Relaxed structures from a DFT study of SiMe3F adsorbed on bare NiSi(010), in the setting Pnma, whose b is the shortest axis

They can include metastable forms and reference structures, such as a clean host or a free molecule. Learned potentials proposed many of the starting structures, and made any amorphous part.

A slab (C3FH9Ni40Si41), relaxed in r2SCAN+rVV10 with the first 32 atoms held:
94
Lattice="10.1792 0 0 0 11.0949 0 0 0 28" pbc="T T F"
Si 4.181 0.468 5
Si 9.271 0.468 5
Si 1.636 2.305 5
Si 6.726 2.305 5
Ni 5.048 3.819 5
Ni 10.138 3.819 5
Ni 2.503 4.502 5
Ni 7.593 4.502 5
Si 4.181 6.016 5
Si 9.271 6.016 5
Si 1.636 7.853 5
Si 6.726 7.853 5
Ni 5.048 9.367 5
Ni 10.138 9.367 5
Ni 2.503 10.049 5
Ni 7.593 10.049 5
Ni 2.586 1.046 6.674
Ni 7.676 1.046 6.674
Ni 0.041 1.728 6.674
Ni 5.131 1.728 6.674
Si 3.453 3.242 6.674
Si 8.543 3.242 6.674
Si 0.908 5.079 6.674
Si 5.998 5.079 6.674
Ni 2.586 6.593 6.674
Ni 7.676 6.593 6.674
Ni 0.041 7.276 6.674
Ni 5.131 7.276 6.674
Si 3.453 8.79 6.674
Si 8.543 8.79 6.674
Si 0.908 10.627 6.674
Si 5.998 10.627 6.674
Si 4.184 5.866 8.208
Si 9.27 5.861 8.206
Si 1.639 8.008 8.209
Si 6.72 8.005 8.209
Ni 2.474 4.415 8.343
Si 4.16 0.563 8.417
Si 9.262 0.562 8.422
Si 1.622 2.212 8.419
Si 6.712 2.214 8.417
Ni 5.031 3.735 8.373
Ni 10.119 3.731 8.37
Ni 7.563 4.412 8.355
Ni 5.01 9.46 8.365
Ni 10.112 9.46 8.363
Ni 2.484 10.136 8.366
Ni 7.577 10.138 8.364
Ni 2.587 6.609 9.652
Ni 7.674 6.609 9.66
Ni 0.042 7.252 9.653
Ni 5.119 7.267 9.667
Si 0.894 5.144 9.926
Si 5.973 5.158 9.926
Si 8.514 8.711 9.916
Si 3.399 8.729 9.964
Ni 2.546 1.104 10.234
Ni 7.636 1.098 10.229
Ni 0.005 1.673 10.24
Ni 5.087 1.685 10.221
Si 3.471 3.327 10.159
Si 8.576 3.315 10.165
Si 0.973 10.532 10.186
Si 6.046 10.551 10.153
Ni 2.467 4.938 11.55
Ni 7.555 4.923 11.534
Ni 10.088 8.928 11.52
Ni 5.024 8.956 11.529
Si 4.149 0.016 11.588
Si 9.225 0.017 11.611
Si 6.681 2.748 11.63
Ni 4.973 4.163 11.602
Ni 10.066 4.169 11.611
Si 4.285 6.389 11.612
Si 9.357 6.391 11.601
Si 1.701 7.429 11.589
Si 6.821 7.47 11.614
Ni 7.523 9.692 11.611
Si 1.596 2.749 11.652
Ni 2.425 9.665 11.708
F 1.88 10.401 13.767
H 0.092 8.001 14.511
H 3.134 7.679 14.57
H 4.17 9.005 15.098
H 9.512 9.479 15.1
Si 1.791 9.646 15.223
C 3.231 8.484 15.302
C 0.154 8.781 15.274
H 10.176 8.31 16.248
H 1.097 0.641 16.331
H 3.306 8.028 16.293
H 2.854 0.461 16.366
C 1.909 11.018 16.465
H 1.849 10.631 17.485

A slab (C3FH9Ni40Si41), relaxed in r2SCAN+rVV10 with the first 32 atoms held:
94
Lattice="10.1792 0 0 0 11.0949 0 0 0 28" pbc="T T F"
Si 4.181 0.468 5
Si 9.271 0.468 5
Si 1.636 2.305 5
Si 6.726 2.305 5
Ni 5.048 3.819 5
Ni 10.138 3.819 5
Ni 2.503 4.502 5
Ni 7.593 4.502 5
Si 4.181 6.016 5
Si 9.271 6.016 5
Si 1.636 7.853 5
Si 6.726 7.853 5
Ni 5.048 9.367 5
Ni 10.138 9.367 5
Ni 2.503 10.049 5
Ni 7.593 10.049 5
Ni 2.586 1.046 6.674
Ni 7.676 1.046 6.674
Ni 0.041 1.728 6.674
Ni 5.131 1.728 6.674
Si 3.453 3.242 6.674
Si 8.543 3.242 6.674
Si 0.908 5.079 6.674
Si 5.998 5.079 6.674
Ni 2.586 6.593 6.674
Ni 7.676 6.593 6.674
Ni 0.041 7.276 6.674
Ni 5.131 7.276 6.674
Si 3.453 8.79 6.674
Si 8.543 8.79 6.674
Si 0.908 10.627 6.674
Si 5.998 10.627 6.674
Si 4.186 5.86 8.212
Si 9.263 5.871 8.207
Si 1.635 8.014 8.202
Si 6.728 8.001 8.212
Ni 7.56 4.413 8.345
Ni 10.102 9.46 8.344
Si 4.176 0.554 8.415
Si 9.254 0.564 8.426
Si 1.612 2.213 8.402
Si 6.714 2.205 8.422
Ni 5.036 3.729 8.362
Ni 10.115 3.733 8.389
Ni 2.477 4.399 8.391
Ni 5.021 9.451 8.35
Ni 2.484 10.14 8.377
Ni 7.572 10.135 8.369
Ni 2.591 6.619 9.647
Ni 7.675 6.615 9.671
Ni 0.035 7.278 9.653
Ni 5.136 7.253 9.669
Si 5.983 5.143 9.93
Si 0.871 5.19 9.91
Si 3.441 8.716 9.924
Si 8.518 8.733 9.934
Ni 2.539 1.079 10.188
Ni 7.631 1.092 10.244
Ni 5.101 1.663 10.23
Si 3.526 3.297 10.179
Si 8.54 3.304 10.161
Si 0.911 10.546 10.164
Si 6.034 10.536 10.171
Ni 10.162 1.666 10.26
Si 1.571 2.754 11.526
Ni 2.463 4.909 11.483
Ni 7.563 4.919 11.54
Ni 5.011 8.932 11.547
Si 4.133 0.016 11.622
Ni 4.989 4.174 11.63
Ni 10.051 4.183 11.584
Si 4.264 6.389 11.61
Si 9.351 6.419 11.607
Si 1.732 7.478 11.6
Si 6.823 7.474 11.619
Ni 10.096 8.936 11.555
Ni 2.423 9.703 11.592
Ni 7.521 9.699 11.629
Si 9.224 0.031 11.688
Si 6.683 2.732 11.68
F 1.924 1.987 13.356
H 9.766 3.901 14.127
H 9.29 2.218 14.4
H 2.485 4.761 14.513
C 9.908 3.034 14.784
Si 1.506 2.543 14.897
H 3.704 3.631 15.112
C 2.662 3.944 15.218
H 1.169 0.214 15.594
H 9.527 3.309 15.772
H 2.843 0.718 15.859
C 1.802 1.04 15.928
H 2.527 4.334 16.23
H 1.577 1.234 16.979

A slab (C3FH9Ni40Si41), relaxed in r2SCAN+rVV10 with the first 32 atoms held:
94
Lattice="10.1792 0 0 0 11.0949 0 0 0 28" pbc="T T F"
Si 4.181 0.468 5
Si 9.271 0.468 5
Si 1.636 2.305 5
Si 6.726 2.305 5
Ni 5.048 3.819 5
Ni 10.138 3.819 5
Ni 2.503 4.502 5
Ni 7.593 4.502 5
Si 4.181 6.016 5
Si 9.271 6.016 5
Si 1.636 7.853 5
Si 6.726 7.853 5
Ni 5.048 9.367 5
Ni 10.138 9.367 5
Ni 2.503 10.049 5
Ni 7.593 10.049 5
Ni 2.586 1.046 6.674
Ni 7.676 1.046 6.674
Ni 0.041 1.728 6.674
Ni 5.131 1.728 6.674
Si 3.453 3.242 6.674
Si 8.543 3.242 6.674
Si 0.908 5.079 6.674
Si 5.998 5.079 6.674
Ni 2.586 6.593 6.674
Ni 7.676 6.593 6.674
Ni 0.041 7.276 6.674
Ni 5.131 7.276 6.674
Si 3.453 8.79 6.674
Si 8.543 8.79 6.674
Si 0.908 10.627 6.674
Si 5.998 10.627 6.674
Si 4.185 5.866 8.208
Si 9.27 5.861 8.206
Si 1.639 8.007 8.209
Si 6.72 8.004 8.21
Ni 2.474 4.415 8.343
Si 4.16 0.563 8.417
Si 9.262 0.563 8.422
Si 1.622 2.212 8.419
Si 6.712 2.214 8.416
Ni 5.031 3.735 8.373
Ni 10.119 3.732 8.37
Ni 7.563 4.412 8.354
Ni 5.01 9.46 8.365
Ni 10.112 9.459 8.363
Ni 2.484 10.136 8.366
Ni 7.578 10.138 8.364
Ni 2.588 6.609 9.653
Ni 7.674 6.609 9.66
Ni 0.042 7.252 9.654
Ni 5.119 7.267 9.668
Si 0.894 5.145 9.926
Si 5.973 5.158 9.927
Si 8.514 8.711 9.916
Si 3.4 8.729 9.964
Ni 2.546 1.104 10.234
Ni 7.636 1.098 10.229
Ni 0.004 1.674 10.24
Ni 5.088 1.686 10.221
Si 3.471 3.326 10.159
Si 8.576 3.316 10.165
Si 0.972 10.534 10.184
Si 6.047 10.552 10.153
Ni 2.466 4.936 11.549
Ni 7.555 4.923 11.534
Ni 10.088 8.929 11.518
Ni 5.024 8.957 11.528
Si 4.149 0.018 11.588
Si 9.225 0.017 11.613
Si 6.681 2.747 11.631
Ni 4.973 4.162 11.602
Ni 10.066 4.169 11.611
Si 4.284 6.387 11.612
Si 9.357 6.392 11.603
Si 1.703 7.432 11.59
Si 6.82 7.47 11.614
Ni 7.523 9.691 11.612
Si 1.595 2.749 11.651
Ni 2.426 9.668 11.706
F 1.874 10.389 13.771
H 3.589 7.968 14.533
H 0.553 7.678 14.622
H 9.714 9.051 15.059
H 4.379 9.418 15.155
Si 1.923 9.645 15.233
C 0.455 8.518 15.313
C 3.536 8.739 15.306
H 0.888 0.492 16.346
H 2.65 0.63 16.339
H 0.339 8.11 16.322
H 3.664 8.251 16.276
C 1.819 11.027 16.463
H 1.852 10.646 17.487

A slab (C3FH9Ni40Si41), relaxed in r2SCAN+rVV10 with the first 32 atoms held:
94
Lattice="10.1792 0 0 0 11.0949 0 0 0 28" pbc="T T F"
Si 4.181 0.468 5
Si 9.271 0.468 5
Si 1.636 2.305 5
Si 6.726 2.305 5
Ni 5.048 3.819 5
Ni 10.138 3.819 5
Ni 2.503 4.502 5
Ni 7.593 4.502 5
Si 4.181 6.016 5
Si 9.271 6.016 5
Si 1.636 7.853 5
Si 6.726 7.853 5
Ni 5.048 9.367 5
Ni 10.138 9.367 5
Ni 2.503 10.049 5
Ni 7.593 10.049 5
Ni 2.586 1.046 6.674
Ni 7.676 1.046 6.674
Ni 0.041 1.728 6.674
Ni 5.131 1.728 6.674
Si 3.453 3.242 6.674
Si 8.543 3.242 6.674
Si 0.908 5.079 6.674
Si 5.998 5.079 6.674
Ni 2.586 6.593 6.674
Ni 7.676 6.593 6.674
Ni 0.041 7.276 6.674
Ni 5.131 7.276 6.674
Si 3.453 8.79 6.674
Si 8.543 8.79 6.674
Si 0.908 10.627 6.674
Si 5.998 10.627 6.674
Si 4.186 5.859 8.212
Si 9.263 5.87 8.206
Si 1.635 8.014 8.202
Si 6.728 8.001 8.212
Ni 7.56 4.412 8.346
Ni 10.102 9.46 8.343
Si 4.176 0.554 8.415
Si 9.253 0.564 8.427
Si 1.612 2.212 8.402
Si 6.715 2.205 8.422
Ni 5.036 3.728 8.361
Ni 10.115 3.733 8.389
Ni 2.477 4.399 8.391
Ni 5.021 9.451 8.351
Ni 2.484 10.14 8.378
Ni 7.572 10.135 8.368
Ni 2.591 6.619 9.646
Ni 7.675 6.615 9.669
Ni 0.035 7.278 9.652
Ni 5.136 7.253 9.668
Si 5.982 5.143 9.93
Si 0.87 5.19 9.911
Si 3.44 8.716 9.924
Si 8.518 8.733 9.933
Ni 2.539 1.079 10.188
Ni 7.631 1.092 10.245
Ni 5.102 1.663 10.23
Si 3.526 3.297 10.178
Si 8.542 3.306 10.162
Si 0.911 10.545 10.164
Si 6.035 10.536 10.172
Ni 10.163 1.665 10.26
Si 1.571 2.754 11.526
Ni 2.463 4.909 11.482
Ni 7.563 4.921 11.54
Ni 5.011 8.932 11.547
Si 4.133 0.015 11.621
Ni 4.988 4.176 11.631
Ni 10.052 4.185 11.588
Si 4.263 6.39 11.61
Si 9.35 6.422 11.606
Si 1.733 7.477 11.6
Si 6.822 7.472 11.619
Ni 10.096 8.934 11.556
Ni 2.423 9.702 11.592
Ni 7.521 9.697 11.63
Si 9.224 0.03 11.688
Si 6.683 2.733 11.68
F 1.926 1.981 13.352
H 9.82 3.961 14.106
H 9.281 2.289 14.328
H 2.555 4.708 14.55
C 9.914 3.075 14.747
Si 1.492 2.525 14.894
H 3.72 3.532 15.168
C 2.688 3.882 15.254
H 1.06 0.2 15.544
H 9.513 3.343 15.729
H 2.744 0.639 15.857
C 1.713 0.997 15.907
H 2.545 4.271 16.266
H 1.47 1.182 16.956

A slab (C3FH9Ni40Si41), relaxed in r2SCAN+rVV10 with the first 32 atoms held:
94
Lattice="10.1792 0 0 0 11.0949 0 0 0 28" pbc="T T F"
Si 4.181 0.468 5
Si 9.271 0.468 5
Si 1.636 2.305 5
Si 6.726 2.305 5
Ni 5.048 3.819 5
Ni 10.138 3.819 5
Ni 2.503 4.502 5
Ni 7.593 4.502 5
Si 4.181 6.016 5
Si 9.271 6.016 5
Si 1.636 7.853 5
Si 6.726 7.853 5
Ni 5.048 9.367 5
Ni 10.138 9.367 5
Ni 2.503 10.049 5
Ni 7.593 10.049 5
Ni 2.586 1.046 6.674
Ni 7.676 1.046 6.674
Ni 0.041 1.728 6.674
Ni 5.131 1.728 6.674
Si 3.453 3.242 6.674
Si 8.543 3.242 6.674
Si 0.908 5.079 6.674
Si 5.998 5.079 6.674
Ni 2.586 6.593 6.674
Ni 7.676 6.593 6.674
Ni 0.041 7.276 6.674
Ni 5.131 7.276 6.674
Si 3.453 8.79 6.674
Si 8.543 8.79 6.674
Si 0.908 10.627 6.674
Si 5.998 10.627 6.674
Si 4.178 5.834 8.182
Si 9.266 5.836 8.19
Si 1.633 8.027 8.186
Si 6.721 8.038 8.185
Si 4.172 0.58 8.428
Si 9.253 0.574 8.421
Si 1.622 2.197 8.434
Si 6.714 2.207 8.412
Ni 5.03 3.718 8.361
Ni 10.112 3.717 8.388
Ni 2.466 4.394 8.36
Ni 7.557 4.392 8.364
Ni 5.015 9.485 8.384
Ni 10.101 9.472 8.356
Ni 2.49 10.152 8.375
Ni 7.568 10.156 8.383
Ni 2.58 6.603 9.603
Ni 7.668 6.617 9.594
Ni 5.13 7.246 9.597
Ni 0.035 7.26 9.606
Si 5.979 5.149 9.908
Si 0.875 5.162 9.91
Si 3.425 8.691 9.894
Si 8.506 8.702 9.91
Ni 7.631 1.083 10.217
Ni 5.116 1.688 10.224
Ni 10.168 1.689 10.24
Si 3.527 3.311 10.172
Si 8.498 3.3 10.212
Si 0.964 10.568 10.158
Si 5.994 10.583 10.212
Ni 2.564 1.1 10.269
Ni 2.485 4.939 11.488
Ni 7.537 4.986 11.518
Ni 4.993 8.924 11.481
Ni 10.12 8.926 11.482
Si 1.594 2.767 11.586
Ni 4.994 4.206 11.608
Ni 10.053 4.172 11.583
Si 4.274 6.432 11.581
Si 9.359 6.415 11.561
Si 1.736 7.439 11.579
Si 6.788 7.428 11.57
Ni 2.438 9.669 11.578
Ni 7.504 9.662 11.602
Si 9.212 11.079 11.554
Si 4.114 0.081 11.73
Si 6.688 2.687 11.782
F 4.372 0.655 13.219
H 9.53 2.812 13.981
Si 7.088 2.312 14.096
H 6.49 10.973 14.139
H 8.226 0.119 14.403
H 8.607 4.275 14.357
C 8.679 3.202 14.549
C 7.233 0.517 14.62
H 4.698 2.667 14.702
H 5.58 4.203 14.664
C 5.643 3.15 14.951
H 8.9 3.061 15.613
H 7.079 0.447 15.702
H 5.772 3.108 16.037

A slab (C3FH9Ni40Si41), relaxed in r2SCAN+rVV10 with the first 32 atoms held:
94
Lattice="10.1792 0 0 0 11.0949 0 0 0 28" pbc="T T F"
Si 4.181 0.468 5
Si 9.271 0.468 5
Si 1.636 2.305 5
Si 6.726 2.305 5
Ni 5.048 3.819 5
Ni 10.138 3.819 5
Ni 2.503 4.502 5
Ni 7.593 4.502 5
Si 4.181 6.016 5
Si 9.271 6.016 5
Si 1.636 7.853 5
Si 6.726 7.853 5
Ni 5.048 9.367 5
Ni 10.138 9.367 5
Ni 2.503 10.049 5
Ni 7.593 10.049 5
Ni 2.586 1.046 6.674
Ni 7.676 1.046 6.674
Ni 0.041 1.728 6.674
Ni 5.131 1.728 6.674
Si 3.453 3.242 6.674
Si 8.543 3.242 6.674
Si 0.908 5.079 6.674
Si 5.998 5.079 6.674
Ni 2.586 6.593 6.674
Ni 7.676 6.593 6.674
Ni 0.041 7.276 6.674
Ni 5.131 7.276 6.674
Si 3.453 8.79 6.674
Si 8.543 8.79 6.674
Si 0.908 10.627 6.674
Si 5.998 10.627 6.674
Si 4.183 5.843 8.192
Si 9.262 5.83 8.184
Si 1.637 8.034 8.19
Si 6.718 8.028 8.183
Ni 5.012 9.469 8.35
Si 4.174 0.578 8.435
Si 9.249 0.565 8.407
Si 1.626 2.212 8.412
Si 6.715 2.19 8.435
Ni 5.033 3.719 8.36
Ni 10.113 3.72 8.384
Ni 2.471 4.401 8.361
Ni 7.553 4.383 8.37
Ni 10.102 9.48 8.379
Ni 2.483 10.155 8.379
Ni 7.57 10.15 8.381
Ni 2.586 6.615 9.612
Ni 7.665 6.609 9.594
Ni 0.036 7.254 9.589
Ni 5.128 7.254 9.617
Si 5.972 5.144 9.914
Si 0.882 5.173 9.905
Si 3.428 8.712 9.908
Si 8.506 8.691 9.902
Ni 2.541 1.1 10.232
Ni 10.174 1.696 10.176
Si 3.537 3.32 10.177
Si 8.499 3.283 10.209
Si 0.912 10.58 10.196
Si 6.037 10.56 10.169
Ni 7.656 1.076 10.261
Ni 5.112 1.676 10.261
Si 1.575 2.789 11.545
Ni 2.487 4.947 11.487
Ni 7.541 4.963 11.51
Ni 5.023 8.929 11.498
Ni 10.088 8.914 11.479
Si 4.13 0.026 11.61
Ni 4.996 4.204 11.625
Ni 10.043 4.187 11.567
Si 4.278 6.433 11.588
Si 9.348 6.425 11.557
Si 6.817 7.431 11.583
Si 1.72 7.462 11.569
Ni 2.429 9.692 11.591
Ni 7.526 9.667 11.592
Si 9.225 0.056 11.712
Si 6.687 2.663 11.787
F 9.61 0.657 13.163
Si 6.73 2.291 14.125
H 5.835 11.059 14.122
H 4.256 2.643 14.253
H 5.114 4.184 14.407
H 7.592 11.054 14.361
H 9.143 2.747 14.495
C 6.666 0.482 14.609
H 8.184 4.228 14.646
C 5.137 3.124 14.686
C 8.207 3.159 14.875
H 6.516 0.401 15.69
H 5.046 3.069 15.776
H 8.201 3.045 15.963

A slab (C3FH9Ni40Si41), relaxed in rev-vdW-DF2 with the first 32 atoms held:
94
Lattice="10.2708 0 0 0 11.1947 0 0 0 28.252" pbc="T T F"
Si 4.219 0.472 5.045
Si 9.354 0.472 5.045
Si 1.651 2.326 5.045
Si 6.787 2.326 5.045
Ni 5.093 3.853 5.045
Ni 10.229 3.853 5.045
Ni 2.526 4.543 5.045
Ni 7.661 4.543 5.045
Si 4.219 6.07 5.045
Si 9.354 6.07 5.045
Si 1.651 7.924 5.045
Si 6.787 7.924 5.045
Ni 5.093 9.451 5.045
Ni 10.229 9.451 5.045
Ni 2.526 10.139 5.045
Ni 7.661 10.139 5.045
Ni 2.609 1.055 6.734
Ni 7.745 1.055 6.734
Ni 0.041 1.744 6.734
Ni 5.177 1.744 6.734
Si 3.484 3.271 6.734
Si 8.62 3.271 6.734
Si 0.916 5.125 6.734
Si 6.052 5.125 6.734
Ni 2.609 6.652 6.734
Ni 7.745 6.652 6.734
Ni 0.041 7.341 6.734
Ni 5.177 7.341 6.734
Si 3.484 8.869 6.734
Si 8.62 8.869 6.734
Si 0.916 10.723 6.734
Si 6.052 10.723 6.734
Si 4.191 0.48 8.418
Si 9.337 0.481 8.423
Si 1.631 2.313 8.425
Si 6.769 2.321 8.415
Ni 5.08 3.846 8.412
Ni 10.215 3.841 8.415
Ni 2.511 4.532 8.409
Ni 7.645 4.53 8.416
Si 4.203 6.05 8.393
Si 9.333 6.045 8.389
Si 1.634 7.948 8.393
Si 6.764 7.944 8.394
Ni 5.073 9.463 8.418
Ni 10.215 9.465 8.42
Ni 2.51 10.15 8.412
Ni 7.647 10.152 8.409
Ni 2.601 6.67 10.038
Ni 0.026 7.318 10.036
Ni 2.598 1.081 10.137
Ni 7.73 1.078 10.115
Ni 0.03 1.716 10.13
Ni 5.164 1.726 10.099
Si 3.499 3.286 10.117
Si 8.635 3.273 10.123
Si 0.925 5.135 10.089
Si 6.055 5.137 10.094
Ni 7.731 6.67 10.051
Ni 5.162 7.326 10.056
Si 3.479 8.867 10.11
Si 8.613 8.853 10.082
Si 0.948 10.71 10.134
Si 6.071 10.717 10.113
Ni 7.628 4.579 11.648
Ni 5.068 9.417 11.648
Ni 10.183 9.394 11.627
Si 9.347 0.34 11.729
Si 4.24 0.354 11.72
Si 6.785 2.444 11.736
Si 1.657 2.463 11.737
Ni 5.054 3.897 11.661
Ni 10.191 3.902 11.659
Ni 2.494 4.591 11.653
Si 4.237 6.046 11.743
Si 9.37 6.045 11.733
Si 1.651 7.92 11.724
Si 6.802 7.945 11.745
Ni 2.487 10.078 11.706
Ni 7.619 10.091 11.661
F 1.906 10.93 13.986
H 3.299 8.223 14.613
H 0.227 8.413 14.684
H 4.306 9.555 15.226
C 3.381 8.985 15.404
H 9.693 9.849 15.357
Si 1.892 10.107 15.416
C 0.281 9.171 15.481
H 3.484 8.462 16.368
H 0.169 8.653 16.447
H 2.928 0.812 16.63
C 2.003 0.227 16.735
H 1.152 0.922 16.669
H 1.997 10.974 17.74

A slab (C3FH9Ni40Si41), relaxed in vdW-DF2 with the first 32 atoms held:
94
Lattice="10.5823 0 0 0 11.5342 0 0 0 29.1088" pbc="T T F"
Si 4.347 0.486 5.198
Si 9.638 0.486 5.198
Si 1.701 2.396 5.198
Si 6.992 2.396 5.198
Ni 5.248 3.97 5.198
Ni 10.54 3.97 5.198
Ni 2.602 4.68 5.198
Ni 7.894 4.68 5.198
Si 4.347 6.254 5.198
Si 9.638 6.254 5.198
Si 1.701 8.164 5.198
Si 6.992 8.164 5.198
Ni 5.248 9.738 5.198
Ni 10.54 9.738 5.198
Ni 2.602 10.447 5.198
Ni 7.894 10.447 5.198
Ni 2.688 1.087 6.938
Ni 7.98 1.087 6.938
Ni 0.043 1.796 6.938
Ni 5.334 1.796 6.938
Si 3.59 3.37 6.938
Si 8.881 3.37 6.938
Si 0.944 5.28 6.938
Si 6.236 5.28 6.938
Ni 2.688 6.854 6.938
Ni 7.98 6.854 6.938
Ni 0.043 7.564 6.938
Ni 5.334 7.564 6.938
Si 3.59 9.138 6.938
Si 8.881 9.138 6.938
Si 0.944 11.048 6.938
Si 6.236 11.048 6.938
Si 4.304 0.468 8.646
Si 6.959 2.418 8.645
Si 4.312 6.23 8.643
Si 9.6 6.227 8.641
Si 1.664 8.19 8.643
Si 6.954 8.188 8.644
Si 9.604 0.47 8.651
Si 1.665 2.413 8.653
Ni 5.252 3.999 8.662
Ni 10.542 3.996 8.666
Ni 2.605 4.649 8.663
Ni 7.896 4.647 8.666
Ni 5.248 9.77 8.666
Ni 10.543 9.772 8.669
Ni 2.605 10.42 8.664
Ni 7.896 10.421 8.661
Ni 2.657 1.144 10.401
Ni 7.945 1.139 10.382
Ni 0.009 1.742 10.396
Ni 5.303 1.748 10.365
Si 3.619 3.338 10.399
Si 8.903 3.329 10.404
Si 0.966 5.324 10.393
Si 6.254 5.323 10.397
Ni 2.655 6.903 10.36
Ni 7.942 6.904 10.372
Ni 0.004 7.51 10.361
Ni 5.298 7.512 10.374
Si 3.608 9.095 10.402
Si 8.889 9.089 10.386
Si 0.976 11.087 10.408
Si 6.261 11.088 10.398
Ni 5.227 4.003 11.933
Ni 10.516 4.006 11.929
Ni 2.585 4.671 11.928
Ni 7.87 4.662 11.928
Ni 10.508 9.741 11.903
Ni 5.231 9.757 11.928
Ni 2.584 10.406 11.941
Ni 7.867 10.41 11.931
Si 4.346 0.366 12.051
Si 9.612 0.351 12.061
Si 1.686 2.539 12.059
Si 6.974 2.519 12.07
Si 4.336 6.149 12.077
Si 9.621 6.146 12.066
Si 1.678 8.258 12.054
Si 6.976 8.267 12.077
F 1.839 11.516 14.464
H 0.056 9.052 15.119
H 3.146 8.768 15.153
H 4.163 10.059 15.799
H 9.858 10.489 15.785
C 3.221 9.521 15.942
C 0.109 9.794 15.92
Si 1.757 10.698 15.902
H 3.275 8.998 16.902
H 10.544 9.272 16.871
C 1.862 0.476 17.243
H 2.801 1.032 17.175
H 1.041 1.192 17.156
H 1.81 0.026 18.239

A slab (C3FH9Ni40Si41), relaxed in rev-vdW-DF2 with the first 32 atoms held:
94
Lattice="10.2708 0 0 0 11.1947 0 0 0 28.252" pbc="T T F"
Si 4.219 0.472 5.045
Si 9.354 0.472 5.045
Si 1.651 2.326 5.045
Si 6.787 2.326 5.045
Ni 5.093 3.853 5.045
Ni 10.229 3.853 5.045
Ni 2.526 4.543 5.045
Ni 7.661 4.543 5.045
Si 4.219 6.07 5.045
Si 9.354 6.07 5.045
Si 1.651 7.924 5.045
Si 6.787 7.924 5.045
Ni 5.093 9.451 5.045
Ni 10.229 9.451 5.045
Ni 2.526 10.139 5.045
Ni 7.661 10.139 5.045
Ni 2.609 1.055 6.734
Ni 7.745 1.055 6.734
Ni 0.041 1.744 6.734
Ni 5.177 1.744 6.734
Si 3.484 3.271 6.734
Si 8.62 3.271 6.734
Si 0.916 5.125 6.734
Si 6.052 5.125 6.734
Ni 2.609 6.652 6.734
Ni 7.745 6.652 6.734
Ni 0.041 7.341 6.734
Ni 5.177 7.341 6.734
Si 3.484 8.869 6.734
Si 8.62 8.869 6.734
Si 0.916 10.723 6.734
Si 6.052 10.723 6.734
Si 4.209 5.911 8.273
Si 9.335 5.896 8.265
Si 1.642 8.093 8.271
Si 6.768 8.085 8.265
Ni 5.074 3.76 8.429
Ni 2.493 4.443 8.428
Ni 7.623 4.422 8.44
Ni 5.057 9.554 8.419
Ni 10.193 9.565 8.449
Ni 2.504 10.239 8.445
Si 4.197 0.583 8.507
Si 9.315 0.57 8.478
Si 1.625 2.232 8.482
Si 6.76 2.21 8.508
Ni 10.201 3.76 8.453
Ni 7.634 10.235 8.452
Ni 2.607 6.682 9.723
Ni 7.734 6.673 9.703
Ni 0.036 7.313 9.698
Ni 5.172 7.315 9.727
Si 0.903 5.209 9.985
Si 6.04 5.185 9.989
Si 3.471 8.802 9.989
Si 8.595 8.776 9.98
Si 3.556 3.342 10.25
Ni 2.562 1.107 10.308
Ni 7.721 1.087 10.346
Ni 5.154 1.694 10.344
Ni 10.262 1.712 10.253
Si 8.575 3.311 10.294
Si 0.926 10.673 10.275
Si 6.087 10.657 10.251
Ni 2.51 4.962 11.591
Ni 7.606 4.987 11.617
Ni 5.068 9.035 11.604
Ni 10.181 9.01 11.585
Si 4.166 0.059 11.731
Si 1.587 2.781 11.667
Ni 5.044 4.218 11.696
Ni 10.141 4.205 11.655
Si 9.44 6.447 11.677
Si 4.324 6.451 11.71
Si 6.883 7.53 11.704
Si 1.75 7.567 11.693
Ni 2.461 9.802 11.683
Ni 7.599 9.769 11.678
Si 9.306 0.068 11.799
Si 6.734 2.668 11.894
F 9.708 0.669 13.267
Si 6.777 2.274 14.246
H 5.908 11.118 14.23
H 4.286 2.561 14.426
H 7.679 11.133 14.463
H 9.201 2.756 14.614
H 5.111 4.138 14.557
C 6.742 0.452 14.719
C 5.17 3.074 14.838
H 8.22 4.239 14.768
C 8.254 3.163 14.998
H 6.596 0.367 15.809
H 5.109 3.016 15.938
H 8.247 3.045 16.094
